Relaxed crystal structures

NaAcS2 (I41/amd), relaxed in r2SCAN:
{"group": "I4_1/amd", "origin": 2, "cell": {"a": 5.961, "c": 12.505}, "sites": [["Na", "4a", 0, 0.75, 0.125], ["Ac", "4b", 0, 0.25, 0.375], ["S", "8e", 0, 0.25, 0.1358]]}

LiSmS2 (I41/amd), relaxed in r2SCAN:
{"group": "I4_1/amd", "origin": 2, "cell": {"a": 5.546, "c": 11.357}, "sites": [["Li", "4a", 0, 0.75, 0.125], ["Sm", "4b", 0, 0.25, 0.375], ["S", "8e", 0, 0.25, 0.1295]]}

LaAuS2 (Pnnm), relaxed in r2SCAN:
{"group": "Pnnm", "cell": {"a": 6.279, "b": 7.368, "c": 4.454}, "sites": [["La", "2a", 0, 0, 0], ["Au", "2c", 0, 0.5, 0], ["S", "4g", 0.2947, 0.3112, 0]]}

LaAuS2 (Pbcm), relaxed in r2SCAN:
{"group": "Pbcm", "cell": {"a": 6.344, "b": 7.391, "c": 7.866}, "sites": [["La", "4d", 0.1612, 0.0373, 0.25], ["Au", "4c", 0.4963, 0.25, 0], ["S", "4c", 0.9234, 0.25, 0], ["S", "4d", 0.3947, 0.4047, 0.25]]}
